Relaxed surfaces of Bi2Zr6O15 (Pc)

Miller indices refer to the conventional cell with roughly a = 20.9 Å, b = 5.3 Å, c = 5.4 Å, beta = 94.9°. A slab's termination, or an adsorbate's site, needn't be the most stable one. Unless it was free, the lattice is the bulk crystal's, which may come from another functional.

A (100) slab (8 Bi, 60 O and 24 Zr atoms), relaxed in r2SCAN with the first 56 atoms held:
92
Lattice="5.3726 0 0 0 10.5119 0 0 0 35.7866" pbc="T T F"
O 1.751 0.426 12.573
O 4.437 4.83 12.573
O 1.751 5.682 12.573
O 4.437 10.086 12.573
O 3.501 2.215 13.267
O 0.815 3.041 13.267
O 3.501 7.471 13.267
O 0.815 8.297 13.267
Zr 1.724 1.525 14.324
Zr 4.41 3.731 14.324
Zr 1.724 6.781 14.324
Zr 4.41 8.987 14.324
O 0.441 0.034 15.196
O 3.127 5.222 15.196
O 0.441 5.29 15.196
O 3.127 10.478 15.196
O 0.267 2.586 15.705
O 2.953 2.67 15.705
O 0.267 7.842 15.705
O 2.953 7.926 15.705
Zr 4.357 1.093 16.592
Zr 1.671 4.163 16.592
Zr 4.357 6.349 16.592
Zr 1.671 9.419 16.592
O 2.583 0.421 17.641
O 5.269 4.835 17.641
O 2.583 5.677 17.641
O 5.269 10.091 17.641
O 4.33 2.21 18.323
O 1.644 3.046 18.323
O 4.33 7.466 18.323
O 1.644 8.302 18.323
Zr 2.558 1.539 19.387
Zr 5.245 3.717 19.387
Zr 2.558 6.795 19.387
Zr 5.245 8.973 19.387
O 1.277 0.038 20.264
O 3.963 5.218 20.264
O 1.277 5.294 20.264
O 3.963 10.474 20.264
O 1.104 2.591 20.764
O 3.79 2.665 20.764
O 1.104 7.847 20.764
O 3.79 7.921 20.764
Zr 5.2 1.09 21.655
Zr 2.513 4.166 21.655
Zr 5.2 6.346 21.655
Zr 2.513 9.422 21.655
O 3.447 0.392 22.732
O 0.761 4.864 22.732
O 3.447 5.648 22.732
O 0.761 10.12 22.732
O 5.165 2.226 23.361
O 2.478 3.03 23.361
O 5.165 7.482 23.361
O 2.478 8.286 23.361
O 3.809 6.933 8.145
O 1.122 8.835 8.145
Bi 0.459 6.858 8.745
Bi 3.145 8.91 8.745
Bi 0.766 1.358 9.218
Bi 3.452 3.898 9.218
O 2.203 0.106 10.121
O 4.89 5.149 10.121
O 4.941 0.03 10.238
O 2.254 5.226 10.238
O 4.686 2.578 10.48
O 2 2.678 10.48
O 5.075 7.704 10.624
O 2.388 8.064 10.624
Zr 3.528 6.449 11.469
Zr 0.841 9.318 11.469
Zr 3.491 1.038 11.566
Zr 0.805 4.218 11.566
Zr 3.391 1.539 24.435
Zr 0.704 3.717 24.435
Zr 3.447 6.751 24.44
Zr 0.76 9.017 24.44
O 2.078 5.348 25.295
O 4.764 10.42 25.295
O 4.839 5.277 25.373
O 2.153 10.491 25.373
O 1.912 2.599 25.759
O 4.598 2.657 25.759
O 2.071 7.9 25.886
O 4.757 7.868 25.886
Bi 0.793 6.265 26.686
Bi 3.479 9.503 26.686
Bi 0.97 1.608 27.351
Bi 3.657 3.648 27.351
O 2.992 1.764 28.069
O 0.306 3.491 28.069

A (211) slab (12 Bi, 90 O and 36 Zr atoms), relaxed in r2SCAN with the first 52 atoms held:
138
Lattice="7.516 0 0 -1.4375 22.5566 0 0 0 26.5473" pbc="T T F"
O 4.143 5.843 11.17
Bi 4.001 21.061 11.408
Bi 1.769 17.862 11.522
Bi 0.148 21.024 11.497
Bi 5.287 17.767 11.749
O 6.647 10.478 11.912
O -0.204 7.6 11.988
O 2.766 10.986 11.995
O 6.714 2.822 12.063
O 2.232 21.968 12.112
O -1.426 22.459 12.123
Zr 4.875 11.861 12.212
Zr -0.143 14.92 12.164
O 6.579 13.012 12.255
O 1.573 13.634 12.398
Zr 0.804 11.737 12.507
Zr 3.303 14.796 12.458
O 5.336 15.781 12.659
O 1.546 16.089 12.741
O 3.039 1.695 12.949
O 2.376 4.577 12.866
O 6.004 5.091 12.956
Zr 3.07 9.03 13.09
O 3.203 18.697 13.067
Zr 0.595 5.965 13.167
O 2.306 7.105 13.165
O 4.806 7.755 13.377
Zr 6.513 8.905 13.387
Zr 4.044 5.842 13.458
O 1.104 9.77 13.594
O 4.055 13.128 13.6
O -1.099 18.482 13.579
O 4.738 10.277 13.677
O 4.247 21.276 13.754
O 0.31 21.656 14.028
O 5.555 1.202 14.12
Zr 6.304 3.128 14.058
Zr 3.817 0.059 14.165
O 0.541 1.863 14.338
Zr 2.251 3.011 14.336
O -0.296 15.037 14.425
Zr 5.89 22.517 14.399
O 0.434 12.065 14.503
O 3.417 15.34 14.518
O 4.344 3.866 14.552
O 0.468 4.385 14.632
O -0.206 7.257 14.557
Bi 0.325 19.602 14.871
Bi 5.61 16.403 14.984
Bi 3.989 19.565 14.959
Bi 1.611 16.308 15.211
O 2.971 9.019 15.375
O 3.435 17.708 7.441
O 0.288 14.754 7.631
O -0.297 17.987 7.711
Bi 1.813 18.911 8.077
Bi 5.564 19.175 8.213
O 2.817 11.898 8.541
O 3.453 8.882 8.579
O 6.5 12.179 8.553
O 2.838 14.366 8.623
Zr 1.004 13.287 8.751
O 5.285 14.965 8.779
Zr -0.429 16.113 8.9
Zr 3.569 16.238 8.868
Zr 4.495 13.048 9.071
O 1.579 17.091 9.213
O 5.263 17.438 9.308
O 6.675 3.026 9.521
O 6.079 6.066 9.461
O 2.163 6.337 9.516
O 6.024 8.567 9.601
Zr 4.239 7.468 9.694
O 0.921 9.154 9.674
Zr 2.691 10.257 9.822
Zr 6.742 10.495 9.769
Zr 0.184 7.213 10.028
O 2.686 19.598 9.974
O -1.216 20.026 10.008
O 4.766 11.171 10.203
O 0.343 14.516 10.167
O 1.852 0.197 10.256
O 0.889 11.656 10.288
O 5.367 0.568 10.473
Zr -0.095 1.6 10.648
O 1.722 2.7 10.565
O 4.142 3.322 10.625
Zr 2.447 4.649 10.709
Zr 5.929 4.415 10.762
Zr 3.419 1.386 10.985
O 4.149 13.521 11.014
O 3.379 16.42 10.968
O -0.426 16.723 11.03
O 3.517 8.678 11.127
O 0.473 5.294 11.161
O 3.596 6.181 15.422
O 6.642 9.558 15.389
O 2.988 1.36 15.552
Zr 3.746 13.468 15.59
O 6.063 20.595 15.56
O 2.424 21.075 15.596
Zr 4.664 10.204 15.84
Zr 1.187 10.453 15.794
O 5.404 12.116 15.933
Zr -0.292 13.267 15.944
O 2.971 11.539 15.97
O 1.694 14.313 16.174
O 6.227 3.196 16.259
O 2.351 3.696 16.345
O 5.379 14.571 16.273
O 6.799 0.314 16.386
O -0.38 17.412 16.392
Zr 6.931 7.647 16.521
Zr 4.42 4.608 16.737
Zr 0.376 4.367 16.777
O 2.837 17.805 16.827
O 6.195 5.703 16.873
O 1.091 6.292 16.943
Zr 2.876 7.397 16.854
O 4.952 8.509 17.034
O 1.041 8.79 17.087
O 0.408 11.811 17.051
O 0.49 19.977 17.106
Zr 2.628 1.822 17.498
O 4.12 20.381 17.513
Zr 2.145 21.194 17.671
Zr 6.131 21.282 17.707
Zr 6.131 1.562 17.796
O 0.417 22.448 17.796
O 4.297 0.514 17.938
O 0.625 2.686 17.997
O 4.298 2.976 18.018
O 3.659 5.982 17.972
Bi 0.286 18.243 18.291
Bi 3.847 18.544 18.555
O 6.133 19.429 18.79
O 6.86 0.129 18.937
O 2.123 19.697 19.113
